Relaxed point defects in CuPmO2 (R-3m)

Each is one defect in a periodic cell, named by the atoms that it adds and removes. Nearby atoms may have rearranged, and its site needn't be the most stable one. Unless it was free, the lattice is the bulk crystal's, which may come from another functional.

O in place of one Cu atom (Cu11O25Pm12, charge -2, atomic moments summing to 1 μB), loosely relaxed in r2SCAN:
48
Lattice="-7.4066 2.1381 -5.6678 -1.8516 -7.4833 -5.6678 -9.2582 1.069 5.6678" pbc="T T T"
O -9.204 -5.317 -9.675
Pm -9.22 -3.26 -8.682
O -11.055 -4.331 -7.596
O -7.414 -4.281 -7.497
O -9.034 -1.209 -7.514
Cu -11.074 -4.235 -5.786
Cu -7.343 -4.239 -5.694
Cu -14.754 -4.139 -5.685
Cu -9.173 -1.171 -5.686
Cu -3.696 -4.146 -5.574
Cu -5.438 -1.123 -5.576
Cu -12.981 -1.092 -5.509
O -11.088 -4.139 -3.972
O -7.295 -4.218 -3.892
O -14.747 -4.146 -3.891
O -3.688 -4.134 -3.761
O -9.167 -1.258 -3.849
O -5.415 -1.133 -3.763
O -12.918 -1.053 -3.703
Pm -9.227 1.082 -3.369
Pm -9.261 -5.346 -2.983
Pm -5.583 1.123 -3.013
Pm -12.886 -5.328 -2.878
Pm -5.494 -5.279 -2.767
Pm -7.313 -2.121 -2.774
Pm -14.777 -2.119 -2.706
Pm -11.032 -2.121 -2.732
Pm -12.902 1.118 -2.733
Pm -3.562 -2.06 -2.355
O -7.426 0.069 -1.925
O -7.444 -6.325 -1.812
O -9.191 -3.281 -1.816
O -10.97 0.077 -1.829
O -3.712 0.263 -1.846
O -12.893 -3.22 -1.716
O -14.79 0.069 -1.718
O -5.537 -3.197 -1.644
Cu -7.349 0 -0.115
Cu -9.102 -3.227 -0.021
O -2.799 -1.616 -0.033
Cu -11.087 0.009 -0.004
Cu -3.752 0.124 -0.018
O -7.273 -0.059 1.7
O -9.106 -3.224 1.773
O -11.173 -0.041 1.819
O -3.818 0.169 1.82
Pm -9.207 -1.022 2.785
O -9.189 1.103 3.596

Pm in place of one O atom (Cu12O23Pm13, charge +3), relaxed in r2SCAN:
48
Lattice="-7.4066 2.1381 -5.6678 -1.8516 -7.4833 -5.6678 -9.2582 1.069 5.6678" pbc="T T T"
Cu -9.065 -4.894 -10.919
Pm -9.248 -3.072 -8.331
O -14.797 -4.274 -7.374
O -11.06 -4.266 -7.418
O -7.442 -4.279 -7.425
O -9.119 -0.91 -7.347
Pm -7.435 -0.15 -5.829
Cu -10.118 -1.312 -5.677
Cu -14.801 -4.292 -5.56
Cu -7.459 -4.286 -5.601
Cu -11.039 -4.154 -5.591
Cu -12.748 -1.065 -5.619
O -9.075 -0.935 -4.088
O -5.665 -1.014 -4.036
O -11.122 -4.351 -3.776
O -7.429 -4.264 -3.783
O -3.656 -4.207 -3.77
O -12.989 -1.042 -3.827
O -14.693 -4.28 -3.744
Pm -11.145 -2.165 -2.853
Pm -5.55 -5.322 -2.791
Pm -14.821 -2.136 -2.798
Pm -3.73 -2.079 -2.826
Pm -12.991 1.108 -2.791
Pm -5.447 1.106 -2.763
Pm -9.237 -5.363 -2.705
Pm -7.417 -2.143 -2.708
Pm -9.359 1.087 -2.711
Pm -12.917 -5.356 -2.601
O -7.392 0.103 -1.888
O -9.298 -3.175 -1.79
O -11.134 -0.019 -1.809
O -12.925 -3.135 -1.722
O -5.53 -3.149 -1.748
O -3.746 -0.005 -1.728
O -15.011 0.09 -1.708
Cu -7.302 0.161 -0.085
Cu -9.399 -3.374 0.002
Cu -14.124 -0.357 -0.048
Cu -11.394 0.019 -0.022
Cu -12.918 -3.004 0.088
Cu -3.763 -0.032 0.081
O -7.312 0.095 1.72
O -9.274 -3.244 1.801
O -11.207 0.124 1.773
O -3.74 0.017 1.885
Pm -9.252 -0.992 2.257
O -9.234 0.703 4.041

Pm in place of one O atom (Cu12O23Pm13, charge +5), loosely relaxed in r2SCAN:
48
Lattice="-7.4066 2.1381 -5.6678 -1.8516 -7.4833 -5.6678 -9.2582 1.069 5.6678" pbc="T T T"
Pm -9.238 -2.979 -8.044
O -14.755 -4.324 -7.411
O -11.021 -4.325 -7.42
O -7.434 -4.297 -7.405
O -9.088 -0.816 -7.244
Pm -7.462 -0.019 -5.781
Cu -12.779 -1.023 -5.657
Cu -14.812 -4.393 -5.599
Cu -11.026 -4.368 -5.598
Cu -7.429 -4.302 -5.585
Cu -10.278 -0.666 -5.573
O -8.988 -0.76 -4.084
O -5.601 -0.931 -3.978
O -13.031 -1.105 -3.873
O -11.08 -4.413 -3.789
O -14.824 -4.34 -3.772
O -7.364 -4.266 -3.783
O -3.524 -4.308 -3.786
O -11.065 2.054 -3.748
Pm -11.181 -2.234 -2.9
Pm -3.731 -2.127 -2.9
Pm -13.01 1.071 -2.853
Pm -12.955 -5.385 -2.827
Pm -5.499 -5.383 -2.797
Pm -9.153 -5.347 -2.764
Pm -14.844 -2.182 -2.825
Pm -7.39 -2.135 -2.736
Pm -9.442 0.962 -2.47
Pm -5.358 1 -2.494
O -5.503 -3.177 -1.792
O -9.281 -3.144 -1.797
O -11.265 -0.146 -1.787
O -7.375 0.075 -1.842
O -12.935 -3.223 -1.745
O -3.616 -0.112 -1.677
O -15.087 0.102 -1.718
Cu -11.164 -5.13 -0.352
Cu -14.181 -0.079 -0.053
Cu -9.478 -3.358 -0.01
Cu -11.444 -0.064 -0.009
Cu -7.334 0.15 -0.04
Cu -12.726 -3.274 0.066
Cu -3.605 -0.26 0.127
O -9.371 -3.315 1.801
O -11.176 0.028 1.763
O -7.361 0.08 1.757
Pm -9.243 -1.059 2.284
O -9.279 0.834 4.222

Pm in place of one O atom (Cu12O23Pm13, charge +4, atomic moments summing to 0.6 μB), loosely relaxed in r2SCAN:
48
Lattice="-7.4066 2.1381 -5.6678 -1.8516 -7.4833 -5.6678 -9.2582 1.069 5.6678" pbc="T T T"
Pm -9.249 -3.027 -8.266
O -7.451 -4.278 -7.465
O -11.055 -4.27 -7.433
O -14.865 -4.22 -7.388
O -9.112 -0.909 -7.311
Pm -7.391 -0.174 -5.763
Cu -17.648 -3.792 -5.678
Cu -7.403 -4.252 -5.647
Cu -15.028 -4.226 -5.569
Cu -11.076 -4.194 -5.606
Cu -10.158 -1.089 -5.631
Cu -12.761 -1.014 -5.612
O -9.061 -0.861 -4.058
O -5.677 -1.004 -4.049
O -14.715 -4.313 -3.765
O -11.179 -4.344 -3.792
O -7.363 -4.215 -3.835
O -3.643 -4.214 -3.773
O -12.997 -1.02 -3.821
O -11.155 2.116 -3.733
Pm -9.192 -5.308 -2.924
Pm -14.843 -2.148 -2.858
Pm -5.542 -5.329 -2.782
Pm -11.187 -2.18 -2.836
Pm -3.74 -2.079 -2.827
Pm -7.414 -2.123 -2.689
Pm -13.03 1.106 -2.733
Pm -5.424 1.08 -2.706
Pm -12.927 -5.351 -2.578
Pm -9.421 1.041 -2.592
O -7.391 0.115 -1.882
O -9.298 -3.204 -1.821
O -12.973 -3.118 -1.715
O -5.532 -3.148 -1.743
O -11.188 -0.055 -1.741
O -15.067 0.042 -1.681
O -3.743 -0.016 -1.684
Cu -7.3 0.131 -0.082
Cu -9.384 -3.468 -0.03
Cu -14.129 -0.51 -0.041
Cu -11.422 -0.031 0.044
Cu -12.971 -2.933 0.091
Cu -3.786 -0.108 0.128
O -7.323 0.045 1.717
O -9.326 -3.247 1.768
O -11.195 0.129 1.829
Pm -9.258 -1.008 2.294
O -9.201 0.699 4.104

Pm in place of one O atom (Cu12O23Pm13, charge +2, atomic moments summing to 0.8 μB), loosely relaxed in r2SCAN:
48
Lattice="-7.4066 2.1381 -5.6678 -1.8516 -7.4833 -5.6678 -9.2582 1.069 5.6678" pbc="T T T"
Pm -9.261 -3.058 -8.274
O -11.063 -4.312 -7.47
O -14.815 -4.263 -7.371
O -7.454 -4.283 -7.42
O -8.99 -0.865 -7.357
Pm -7.409 -0.101 -5.799
Cu -10.106 -1.51 -5.679
Cu -14.862 -4.27 -5.56
Cu -7.481 -4.291 -5.598
Cu -11.017 -3.973 -5.622
Cu -12.654 -1.144 -5.625
Cu -18.215 -3.775 -5.224
O -8.935 -0.851 -4.152
O -5.629 -1.01 -4.004
O -11.146 -4.386 -3.797
O -7.433 -4.277 -3.785
O -3.648 -4.18 -3.77
O -13.059 -1.024 -3.819
O -14.712 -4.283 -3.747
Pm -11.181 -2.176 -2.955
Pm -5.545 -5.316 -2.769
Pm -14.839 -2.126 -2.802
Pm -13.01 1.088 -2.77
Pm -5.465 1.099 -2.761
Pm -9.265 -5.356 -2.713
Pm -7.427 -2.131 -2.733
Pm -3.714 -2.111 -2.698
Pm -9.351 1.069 -2.729
Pm -12.911 -5.356 -2.623
O -7.39 0.101 -1.856
O -9.331 -3.153 -1.816
O -5.599 -3.147 -1.774
O -11.122 -0.05 -1.823
O -12.935 -3.137 -1.734
O -3.742 0.022 -1.709
O -15.004 0.069 -1.677
Cu -7.288 0.148 -0.057
Cu -9.423 -3.367 -0.017
Cu -14.111 -0.414 -0.014
Cu -11.41 -0.035 -0.034
Cu -12.922 -2.949 0.081
Cu -3.785 -0.021 0.098
O -7.314 0.083 1.746
O -9.293 -3.245 1.786
O -11.25 0.102 1.767
O -3.761 0.011 1.899
Pm -9.281 -0.988 2.255
O -9.23 0.731 4.003

Pm in place of one Cu atom (Cu11O24Pm13, charge +1, atomic moments summing to 0.7 μB), loosely relaxed in r2SCAN:
48
Lattice="-7.4066 2.1381 -5.6678 -1.8516 -7.4833 -5.6678 -9.2582 1.069 5.6678" pbc="T T T"
O -9.149 -5.472 -9.542
Pm -9.26 -3.221 -8.667
O -11.042 -4.259 -7.472
O -7.494 -4.136 -7.402
O -14.962 -4.254 -7.284
Cu -9.22 -0.972 -5.858
Cu -11.104 -4.3 -5.669
Cu -3.943 -3.935 -5.664
Cu -5.239 -1.808 -5.661
Cu -7.254 -4.095 -5.602
Cu -14.892 -4.25 -5.478
O -9.219 -0.951 -4.052
O -5.678 -0.7 -4.02
O -11.166 -4.324 -3.866
O -7.359 -4.3 -3.802
O -3.777 -4.332 -3.844
O -13.08 -0.977 -3.848
O -14.873 -4.28 -3.672
Pm -11.151 -2.11 -2.989
Pm -3.744 -2.103 -2.995
Pm -9.271 -5.308 -2.896
Pm -7.419 -2.088 -2.948
Pm -9.279 1.099 -2.814
Pm -12.943 -5.354 -2.664
Pm -5.561 -5.294 -2.669
Pm -14.828 -2.094 -2.684
Pm -12.993 1.105 -2.739
Pm -5.547 1.118 -2.398
O -1.829 -3.15 -1.999
O -9.285 -3.118 -1.932
O -11.11 -0.04 -1.873
O -12.889 -3.172 -1.818
O -5.577 -3.051 -1.819
O -7.498 -0.048 -1.788
O -3.678 -0.093 -1.69
O -15.066 0.296 -1.649
Cu -9.193 -3.178 -0.126
Cu -11.268 -0.005 -0.073
Cu -5.648 -3.042 0.001
Cu -7.393 -0.057 -0.006
Pm -15.839 1.909 -0.001
Cu -3.763 -0.04 0.117
O -9.193 -3.277 1.682
O -11.187 0.143 1.728
O -7.324 0.038 1.777
O -3.772 0.076 1.921
Pm -9.314 -1.06 2.407
O -9.187 0.918 3.871

Cu in place of one O atom (Cu13O23Pm12, charge +3), loosely relaxed in r2SCAN:
48
Lattice="-7.4066 2.1381 -5.6678 -1.8516 -7.4833 -5.6678 -9.2582 1.069 5.6678" pbc="T T T"
Pm -9.153 -3.075 -8.135
O -14.807 -4.385 -7.453
O -10.996 -4.356 -7.483
O -7.366 -4.362 -7.456
O -9.297 -0.989 -7.38
Cu -10.992 -4.359 -5.672
Cu -14.815 -4.413 -5.644
Cu -7.326 -4.375 -5.63
Cu -9.326 -0.991 -5.575
Cu -3.919 -6.327 -4.635
O -3.564 -4.504 -3.921
O -11.052 -4.343 -3.882
O -12.932 -1.106 -3.922
O -5.513 -1.047 -3.887
O -10.878 2.105 -3.877
O -14.824 -4.395 -3.841
O -7.268 -4.353 -3.818
O -9.236 -1.019 -3.779
Pm -14.796 -2.19 -2.956
Pm -3.661 -2.205 -3.028
Pm -12.895 -5.398 -2.904
Pm -9.193 -5.386 -2.881
Pm -11.098 -2.209 -2.912
Pm -7.363 -2.162 -2.896
Pm -12.986 0.996 -2.889
Pm -5.36 0.921 -2.619
Pm -5.584 -5.357 -2.509
Pm -9.35 0.892 -2.472
O -12.951 -3.216 -1.863
O -9.235 -3.244 -1.77
O -5.464 -3.166 -1.849
O -3.612 -0.191 -1.811
O -14.752 -0.085 -1.835
O -11.207 -0.102 -1.763
O -7.338 -0.012 -1.807
Cu -11.103 -5.096 -0.326
Cu -12.725 -3.216 -0.078
Cu -9.416 -3.297 0.041
Cu -5.448 -3.143 -0.046
Cu -3.616 -0.308 -0.01
Cu -14.723 -0.056 -0.025
Cu -11.139 -0.104 0.034
Cu -7.35 -0.017 0.011
O -11 -0.061 1.821
O -7.415 -0.05 1.812
O -9.336 -3.209 1.854
Pm -9.205 -1.024 2.991
O -9.204 1.128 3.985

Cu in place of one O atom (Cu13O23Pm12, charge -3), loosely relaxed in r2SCAN:
48
Lattice="-7.4066 2.1381 -5.6678 -1.8516 -7.4833 -5.6678 -9.2582 1.069 5.6678" pbc="T T T"
Pm -9.256 -3.125 -8.723
O -14.768 -4.282 -7.579
O -10.987 -4.342 -7.601
O -7.571 -4.308 -7.557
O -9.232 -1.221 -7.381
Cu -10.999 -4.329 -5.777
Cu -7.511 -4.28 -5.755
Cu -3.634 -4.661 -5.638
Cu -13.069 -1.145 -5.63
Cu -8.672 -0.628 -5.589
Cu -6.044 -0.603 -5.522
Cu -16.33 -3.878 -5.132
Cu -7.409 1.284 -5.03
O -7.357 -4.271 -3.966
O -11.096 -4.221 -3.974
O -14.884 -4.268 -3.829
O -3.754 -4.137 -3.826
O -9.391 -1.181 -3.829
O -12.991 -1.111 -3.831
O -5.385 -1.162 -3.721
Pm -7.387 -2.126 -2.977
Pm -12.987 -5.358 -2.881
Pm -5.551 -5.435 -2.92
Pm -9.187 -5.365 -2.776
Pm -11.121 -2.217 -2.799
Pm -14.841 -2.134 -2.779
Pm -9.367 0.943 -2.803
Pm -12.973 1.092 -2.795
Pm -3.683 -2.179 -2.559
Pm -5.398 0.929 -2.641
O -5.659 -3.306 -1.76
O -13.014 -3.209 -1.799
O -9.184 -3.188 -1.824
O -7.426 -0.009 -1.819
O -11.149 -0.059 -1.724
O -14.748 -0.03 -1.664
O -3.595 0.015 -1.648
Cu -11.118 -5.267 -0.306
Cu -9.305 -3.514 0.015
Cu -7.461 -0.011 -0.002
Cu -11.091 -0.094 0.088
Cu -2.331 0.257 0.259
O -9.175 -3.075 1.841
O -7.401 -0.07 1.8
O -3.702 -0.104 1.768
O -11.156 -0.109 1.889
Pm -9.236 -1.056 3.074
O -9.244 1.174 3.607

Cu in place of one O atom (Cu13O23Pm12, charge +2, atomic moments summing to 0.7 μB), loosely relaxed in r2SCAN:
48
Lattice="-7.4066 2.1381 -5.6678 -1.8516 -7.4833 -5.6678 -9.2582 1.069 5.6678" pbc="T T T"
Pm -9.173 -3.097 -8.254
O -7.394 -4.374 -7.506
O -14.813 -4.35 -7.469
O -11.017 -4.339 -7.458
O -9.259 -1.009 -7.406
Cu -14.808 -4.355 -5.658
Cu -7.361 -4.367 -5.683
Cu -11.032 -4.336 -5.649
Cu -9.291 -1.026 -5.596
Cu -3.708 -6.555 -4.625
O -14.749 -4.355 -3.852
O -11.093 -4.323 -3.853
O -7.286 -4.319 -3.87
O -12.922 -1.109 -3.879
O -5.518 -1.089 -3.905
O -10.925 2.147 -3.86
O -3.664 -4.418 -3.833
O -9.262 -1.034 -3.791
Pm -9.192 -5.374 -2.912
Pm -14.785 -2.179 -2.903
Pm -7.381 -2.161 -2.894
Pm -3.68 -2.184 -2.944
Pm -12.965 1.024 -2.877
Pm -12.89 -5.383 -2.772
Pm -11.1 -2.202 -2.846
Pm -5.407 0.967 -2.791
Pm -5.567 -5.339 -2.609
Pm -9.334 0.92 -2.514
O -7.327 0.017 -1.855
O -9.221 -3.257 -1.791
O -12.948 -3.214 -1.789
O -5.516 -3.163 -1.811
O -3.713 -0.101 -1.805
O -14.752 -0.047 -1.843
O -11.185 -0.068 -1.739
Cu -10.958 -5.473 -0.132
Cu -9.391 -3.382 0.025
Cu -12.755 -3.322 0.008
Cu -5.484 -3.169 -0.008
Cu -3.747 -0.156 0
Cu -14.735 -0.046 -0.038
Cu -7.305 0.013 -0.038
Cu -11.141 -0.031 0.062
O -9.28 -3.212 1.838
O -7.376 -0.047 1.763
O -11.047 -0.014 1.855
Pm -9.196 -1.046 2.899
O -9.137 1.079 3.921

Cu in place of one O atom (Cu13O23Pm12, charge -2, atomic moments summing to 0.7 μB), relaxed in r2SCAN:
48
Lattice="-7.4066 2.1381 -5.6678 -1.8516 -7.4833 -5.6678 -9.2582 1.069 5.6678" pbc="T T T"
Pm -9.23 -3.123 -8.681
O -10.975 -4.348 -7.644
O -7.543 -4.288 -7.506
O -9.247 -1.228 -7.383
Cu -10.979 -4.322 -5.826
Cu -7.5 -4.259 -5.707
Cu -13.041 -1.142 -5.615
Cu -8.858 -0.5 -5.595
Cu -5.835 -0.712 -5.482
Cu -7.369 1.24 -5.069
Cu -16.423 -3.849 -5.014
O -11.081 -4.215 -4.028
O -7.358 -4.236 -3.921
O -3.73 -4.17 -3.861
O -14.922 -4.228 -3.82
O -9.325 -1.221 -3.803
O -13.007 -1.121 -3.812
O -5.437 -1.107 -3.676
Pm -12.979 -5.352 -3.077
Pm -5.558 -5.444 -2.916
Pm -7.4 -2.14 -2.85
Pm -9.196 -5.364 -2.811
Pm -11.11 -2.215 -2.825
Pm -9.373 0.944 -2.831
Pm -12.973 1.11 -2.833
Pm -14.83 -2.12 -2.731
Pm -3.673 -2.188 -2.584
Pm -5.381 0.953 -2.53
O -7.376 -6.415 -1.937
O -12.973 -3.303 -1.813
O -9.217 -3.222 -1.782
O -11.163 -0.063 -1.764
O -7.427 0.029 -1.797
O -5.603 -3.313 -1.745
O -3.518 0.016 -1.664
O -14.779 0.027 -1.638
Cu -11.148 -5.247 -0.295
Cu -12.832 -3.391 0.004
Cu -2.387 -0.213 0.045
Cu -11.101 -0.129 0.043
Cu -7.487 0.018 0.016
Cu -9.337 -3.468 0.06
O -11.148 -0.131 1.845
O -7.45 -0.062 1.816
O -3.697 -0.085 1.751
O -9.148 -3.07 1.882
Pm -9.265 -1.019 3.095
O -9.292 1.242 3.623

Cu in place of one O atom (Cu13O23Pm12, charge -4, atomic moments summing to 0.7 μB), relaxed in r2SCAN:
48
Lattice="-7.4066 2.1381 -5.6678 -1.8516 -7.4833 -5.6678 -9.2582 1.069 5.6678" pbc="T T T"
Pm -9.261 -3.14 -8.803
O -14.752 -4.28 -7.59
O -11.004 -4.308 -7.571
O -7.559 -4.276 -7.578
O -9.265 -1.24 -7.416
Cu -7.514 -4.228 -5.774
Cu -3.554 -4.72 -5.657
Cu -11.006 -4.294 -5.743
Cu -13.044 -1.129 -5.662
Cu -8.609 -0.749 -5.598
Cu -6.115 -0.704 -5.544
Cu -16.351 -3.894 -5.089
Cu -7.411 1.197 -4.947
O -7.367 -4.28 -3.98
O -11.092 -4.208 -3.933
O -12.954 -1.1 -3.866
O -14.877 -4.303 -3.818
O -3.775 -4.115 -3.849
O -9.457 -1.13 -3.824
O -5.348 -1.115 -3.719
Pm -7.398 -2.09 -3.069
Pm -5.55 -5.409 -2.936
Pm -12.972 -5.347 -2.802
Pm -14.84 -2.119 -2.847
Pm -9.371 0.968 -2.765
Pm -12.975 1.098 -2.821
Pm -9.186 -5.342 -2.72
Pm -11.115 -2.208 -2.725
Pm -3.682 -2.183 -2.568
Pm -5.386 0.938 -2.59
O -9.122 -3.13 -1.855
O -5.675 -3.288 -1.791
O -13.07 -3.156 -1.816
O -7.427 -0.017 -1.815
O -14.697 -0.035 -1.712
O -11.163 -0.034 -1.696
O -3.586 0.003 -1.597
Cu -11.121 -5.353 -0.283
Cu -9.411 -3.619 -0.018
Cu -7.456 -0.001 0.001
Cu -11.102 -0.069 0.113
Cu -2.325 0.269 0.267
O -9.18 -3.039 1.807
O -3.685 -0.095 1.775
O -7.393 -0.048 1.797
O -11.158 -0.085 1.909
Pm -9.238 -1.091 3.088
O -9.228 1.123 3.611

Cu in place of one Pm atom (Cu13O24Pm11, charge -2), relaxed in r2SCAN:
48
Lattice="-7.4066 2.1381 -5.6678 -1.8516 -7.4833 -5.6678 -9.2582 1.069 5.6678" pbc="T T T"
O -9.271 -5.356 -9.538
Pm -9.272 -3.227 -8.509
O -7.429 -4.313 -7.552
O -11.107 -4.31 -7.546
O -9.249 -1.092 -7.495
O -14.812 -4.262 -7.443
Cu -11.33 -4.188 -5.766
Cu -7.2 -4.185 -5.778
Cu -9.263 -1.062 -5.696
Cu -7.444 2.114 -5.662
Cu -14.743 -4.274 -5.632
Cu -3.745 -4.276 -5.618
Cu -12.954 -1.075 -5.613
Cu -5.552 -1.127 -5.644
O -11.484 -4.07 -4.009
O -7.028 -4.071 -4.026
O -9.278 -1.081 -3.899
O -14.786 -4.298 -3.831
O -3.702 -4.264 -3.818
O -12.954 -1.075 -3.807
O -5.51 -1.08 -3.845
Pm -9.279 1.041 -2.855
Pm -5.554 1.044 -2.87
Pm -12.893 -5.342 -2.841
Pm -5.616 -5.326 -2.84
Pm -14.788 -2.158 -2.831
Pm -11.072 -2.219 -2.801
Pm -7.446 -2.208 -2.839
Pm -3.715 -2.144 -2.789
Pm -12.995 1.06 -2.833
O -7.41 0.028 -1.896
O -14.842 -0.042 -1.773
O -11.107 0.002 -1.8
O -3.715 0.005 -1.797
Cu -9.253 -6.19 -1.714
O -12.979 -3.233 -1.745
O -5.551 -3.207 -1.747
O -9.243 -3.003 -1.732
Cu -7.402 -0.215 -0.115
Cu -9.239 -3.153 0.038
Cu -11.116 -0.007 0.005
Cu -3.714 -0.003 0.005
O -7.386 -0.439 1.643
O -9.255 -3.262 1.839
O -11.119 -0.017 1.816
O -3.735 -0.006 1.809
Pm -9.22 -1.08 2.763
O -9.247 1.046 3.865

Cu in place of one Pm atom (Cu13O24Pm11, charge -1, atomic moments summing to 1 μB), loosely relaxed in r2SCAN:
48
Lattice="-7.4066 2.1381 -5.6678 -1.8516 -7.4833 -5.6678 -9.2582 1.069 5.6678" pbc="T T T"
O -9.247 -5.401 -9.563
Pm -9.277 -3.239 -8.54
O -11.102 -4.302 -7.581
O -14.817 -4.273 -7.488
O -7.444 -4.303 -7.537
O -9.268 -1.112 -7.469
Cu -11.304 -4.201 -5.799
Cu -7.256 -4.188 -5.753
Cu -14.879 -4.264 -5.682
Cu -3.732 -4.281 -5.659
Cu -9.25 -1.093 -5.663
Cu -12.932 -1.114 -5.628
Cu -5.564 -1.099 -5.639
O -11.473 -4.092 -4.044
O -7.086 -4.062 -3.999
O -14.844 -4.305 -3.881
O -3.693 -4.26 -3.86
O -9.232 -1.083 -3.861
O -12.971 -1.086 -3.825
O -5.551 -1.069 -3.83
Pm -12.917 -5.348 -2.907
Pm -5.602 -5.336 -2.918
Pm -11.056 -2.251 -2.831
Pm -14.797 -2.181 -2.808
Pm -7.44 -2.219 -2.769
Pm -3.728 -2.155 -2.806
Pm -12.929 1 -2.84
Pm -9.251 1.025 -2.813
Pm -5.555 1.028 -2.796
Cu -9.248 -6.229 -2.112
O -12.975 -3.26 -1.786
O -5.532 -3.253 -1.758
O -14.818 -0.032 -1.781
O -11.105 -0.023 -1.795
O -3.69 -0.01 -1.801
O -9.265 -3.076 -1.73
O -7.406 0.036 -1.703
Cu -9.258 -3.166 0.039
Cu -11.101 -0.05 0.009
Cu -3.7 -0.036 0.002
Cu -16.58 3.186 -0.023
Cu -7.41 0.105 0.109
O -9.238 -3.244 1.838
O -11.106 -0.054 1.817
O -3.707 -0.054 1.806
O -7.405 -0.037 1.905
Pm -9.278 -1.136 2.826
O -9.242 1.069 3.84
